Relaxed structures from a DFT study of Mo(cyclo[CCHCHCHCHCH]) adsorbed on Mo(111)

They can include metastable forms and reference structures, such as a clean host or a free molecule. Learned potentials proposed many of the starting structures, and made any amorphous part.

A slab (C6H5Mo85), relaxed in rev-vdW-DF2 with the first 42 atoms held:
96
Lattice="11.7814 0 0 -5.8907 10.203 0 0 0 27.5" pbc="T T F"
Mo 9.257 0.486 6
Mo 1.683 1.943 6
Mo 5.891 3.401 6
Mo -1.683 4.859 6
Mo 2.525 6.316 6
Mo 6.732 7.774 6
Mo -0.841 9.231 6
Mo 6.732 0.972 6.909
Mo -0.841 2.429 6.909
Mo 3.366 3.887 6.909
Mo 7.574 5.344 6.909
Mo 0 6.802 6.909
Mo 4.208 8.26 6.909
Mo -3.366 9.717 6.909
Mo 0 0 7.818
Mo 4.208 1.458 7.818
Mo 8.415 2.915 7.818
Mo 0.842 4.373 7.818
Mo 5.049 5.83 7.818
Mo -2.525 7.288 7.818
Mo 1.683 8.745 7.818
Mo 9.257 0.486 8.727
Mo 1.683 1.943 8.727
Mo 5.891 3.401 8.727
Mo -1.683 4.859 8.727
Mo 2.525 6.316 8.727
Mo 6.732 7.774 8.727
Mo -0.841 9.231 8.727
Mo 6.732 0.972 9.636
Mo -0.841 2.429 9.636
Mo 3.366 3.887 9.636
Mo 7.574 5.344 9.636
Mo 0 6.802 9.636
Mo 4.208 8.26 9.636
Mo -3.366 9.717 9.636
Mo 0 0 10.545
Mo 4.208 1.458 10.545
Mo 8.415 2.915 10.545
Mo 0.842 4.373 10.545
Mo 5.049 5.83 10.545
Mo -2.525 7.288 10.545
Mo 1.683 8.745 10.545
Mo 9.254 0.486 11.465
Mo 1.681 1.947 11.474
Mo 5.886 3.401 11.475
Mo -1.687 4.86 11.468
Mo 2.525 6.31 11.453
Mo 6.733 7.773 11.467
Mo -0.84 9.233 11.461
Mo 6.726 0.968 12.395
Mo -0.846 2.425 12.391
Mo 3.365 3.89 12.389
Mo 7.571 5.336 12.39
Mo -0.016 6.791 12.373
Mo 4.216 8.262 12.378
Mo -3.359 9.718 12.392
Mo 4.184 1.478 13.295
Mo 8.416 2.911 13.293
Mo 0.855 4.374 13.303
Mo 5.028 5.822 13.307
Mo -2.53 7.288 13.291
Mo 1.681 8.738 13.306
Mo 5.891 10.187 13.294
Mo 2.509 6.346 14.13
Mo 1.673 1.945 14.229
Mo 5.883 3.376 14.232
Mo -0.83 9.214 14.239
Mo 9.247 0.484 14.263
Mo -1.685 4.849 14.266
Mo 6.731 7.747 14.255
Mo 6.691 0.993 15.024
Mo -0.838 2.407 15.015
Mo 7.573 5.325 15.015
Mo -0.039 6.808 15.045
Mo 4.217 8.282 15.048
Mo -3.354 9.731 15.015
Mo 3.352 3.891 15.162
Mo 8.426 2.921 15.741
Mo -2.532 7.296 15.757
Mo 1.678 8.716 15.843
Mo 5.876 10.185 15.757
Mo 4.213 1.386 15.852
Mo 0.775 4.42 15.877
Mo 5.061 5.907 15.878
Mo 2.483 6.404 16.64
C 3.654 3.005 17.172
H 1.568 2.448 17.422
C 2.26 3.299 17.428
H 5.638 3.859 17.414
C 4.567 4.095 17.43
C 1.825 4.508 18.127
C 4.164 5.316 18.126
H 0.862 4.49 18.649
C 2.809 5.448 18.597
H 4.934 5.896 18.65
H 2.574 6.13 19.418

A slab (C6H5Mo85), relaxed in rev-vdW-DF2 with the first 42 atoms held:
96
Lattice="11.7814 0 0 -5.8907 10.203 0 0 0 27.5" pbc="T T F"
Mo 9.257 0.486 6
Mo 1.683 1.943 6
Mo 5.891 3.401 6
Mo -1.683 4.859 6
Mo 2.525 6.316 6
Mo 6.732 7.774 6
Mo -0.841 9.231 6
Mo 6.732 0.972 6.909
Mo -0.841 2.429 6.909
Mo 3.366 3.887 6.909
Mo 7.574 5.344 6.909
Mo 0 6.802 6.909
Mo 4.208 8.26 6.909
Mo -3.366 9.717 6.909
Mo 0 0 7.818
Mo 4.208 1.458 7.818
Mo 8.415 2.915 7.818
Mo 0.842 4.373 7.818
Mo 5.049 5.83 7.818
Mo -2.525 7.288 7.818
Mo 1.683 8.745 7.818
Mo 9.257 0.486 8.727
Mo 1.683 1.943 8.727
Mo 5.891 3.401 8.727
Mo -1.683 4.859 8.727
Mo 2.525 6.316 8.727
Mo 6.732 7.774 8.727
Mo -0.841 9.231 8.727
Mo 6.732 0.972 9.636
Mo -0.841 2.429 9.636
Mo 3.366 3.887 9.636
Mo 7.574 5.344 9.636
Mo 0 6.802 9.636
Mo 4.208 8.26 9.636
Mo -3.366 9.717 9.636
Mo 0 0 10.545
Mo 4.208 1.458 10.545
Mo 8.415 2.915 10.545
Mo 0.842 4.373 10.545
Mo 5.049 5.83 10.545
Mo -2.525 7.288 10.545
Mo 1.683 8.745 10.545
Mo -1.677 4.869 11.447
Mo 9.26 0.478 11.462
Mo 1.679 1.946 11.472
Mo 5.881 3.402 11.464
Mo 2.525 6.312 11.466
Mo 6.735 7.774 11.47
Mo -0.839 9.23 11.468
Mo 6.727 0.966 12.393
Mo -0.842 2.414 12.397
Mo 3.369 3.881 12.399
Mo 7.562 5.337 12.396
Mo 0.005 6.803 12.398
Mo 4.207 8.256 12.395
Mo -3.366 9.715 12.404
Mo 8.406 2.907 13.23
Mo 11.766 0.005 13.29
Mo 4.203 1.453 13.288
Mo 0.834 4.372 13.301
Mo 5.058 5.832 13.29
Mo -2.525 7.283 13.302
Mo 1.679 8.735 13.288
Mo -1.707 4.825 14.169
Mo 9.222 0.516 14.287
Mo 1.682 1.933 14.301
Mo 5.902 3.388 14.294
Mo 2.532 6.305 14.286
Mo 6.735 7.784 14.296
Mo -0.849 9.238 14.305
Mo 6.719 0.958 15.03
Mo 3.389 3.883 15.021
Mo 4.198 8.262 15.014
Mo -3.376 9.733 15.032
Mo -0.87 2.428 15.06
Mo 7.574 5.322 15.054
Mo 0.014 6.806 15.051
Mo 4.198 1.46 15.743
Mo 5.043 5.844 15.745
Mo 5.868 10.191 15.741
Mo 0.869 4.385 15.781
Mo -2.518 7.309 15.78
Mo 1.694 8.734 15.755
Mo 8.356 2.877 15.898
Mo -1.674 4.858 16.744
C 8.833 3.499 17.955
H 10.531 2.12 18.164
H 7.361 5.117 18.168
C -1.601 3.143 18.324
C 8.401 4.823 18.328
C -0.669 4.12 18.769
C -2.456 5.805 18.78
H 0.372 3.843 18.953
C -1.088 5.465 18.955
H -2.792 6.825 18.981
H -0.367 6.228 19.245
